Relaxed crystal structures

KHgPb (P63/mmc), relaxed in r2SCAN:
{"group": "P6_3/mmc", "cell": {"a": 5.218, "c": 8.185}, "sites": [["K", "2a", 0, 0, 0], ["Hg", "2c", "1/3", "2/3", 0.25], ["Pb", "2d", "1/3", "2/3", 0.75]]}

KHg2Sn2 (I4/mmm), relaxed in PBE:
{"group": "I4/mmm", "cell": {"a": 5.142, "c": 11.933}, "sites": [["K", "2a", 0, 0, 0], ["Hg", "4d", 0, 0.5, 0.25], ["Sn", "4e", 0, 0, 0.3783]]}

KMg2Hg2 (I4/mmm), relaxed in PBE:
{"group": "I4/mmm", "cell": {"a": 4.802, "c": 12.656}, "sites": [["K", "2a", 0, 0, 0], ["Mg", "4d", 0, 0.5, 0.25], ["Hg", "4e", 0, 0, 0.3817]]}

K2Hg3Sb (P-6m2), relaxed in r2SCAN:
{"group": "P-6m2", "cell": {"a": 5.084, "c": 8.796}, "sites": [["K", "2g", 0, 0, 0.2433], ["Hg", "1c", "1/3", "2/3", 0], ["Hg", "1e", "2/3", "1/3", 0], ["Hg", "1d", "1/3", "2/3", 0.5], ["Sb", "1f", "2/3", "1/3", 0.5]]}

KHg4 (I4/mmm), relaxed in r2SCAN:
{"group": "I4/mmm", "cell": {"a": 4.827, "c": 13.055}, "sites": [["K", "2a", 0, 0, 0], ["Hg", "4d", 0, 0.5, 0.25], ["Hg", "4e", 0, 0, 0.3882]]}

KHg4 (I4/mmm), relaxed in PBE:
{"group": "I4/mmm", "cell": {"a": 5.66, "c": 10.436}, "sites": [["K", "2a", 0, 0, 0], ["Hg", "4d", 0, 0.5, 0.25], ["Hg", "4e", 0, 0, 0.3596]]}

KBaHg2 (Fm-3m), relaxed in PBE:
{"group": "Fm-3m", "cell": {"a": 8.375}, "sites": [["K", "4a", 0, 0, 0], ["Ba", "4b", 0.5, 0.5, 0.5], ["Hg", "8c", 0.25, 0.25, 0.25]]}

KSrHg2 (P4/mmm), relaxed in r2SCAN:
{"group": "P4/mmm", "cell": {"a": 4.035, "c": 8.348}, "sites": [["Sr", "1a", 0, 0, 0], ["K", "1b", 0, 0, 0.5], ["Hg", "2h", 0.5, 0.5, 0.2151]]}

KHg2Ga2 (I4/mmm), relaxed in PBE:
{"group": "I4/mmm", "cell": {"a": 4.781, "c": 11.968}, "sites": [["K", "2a", 0, 0, 0], ["Ga", "4d", 0, 0.5, 0.25], ["Hg", "4e", 0, 0, 0.3753]]}

KHg2Tl2 (I4/mmm), relaxed in r2SCAN:
{"group": "I4/mmm", "cell": {"a": 4.965, "c": 13.105}, "sites": [["K", "2a", 0, 0, 0], ["Tl", "4d", 0, 0.5, 0.25], ["Hg", "4e", 0, 0, 0.3906]]}
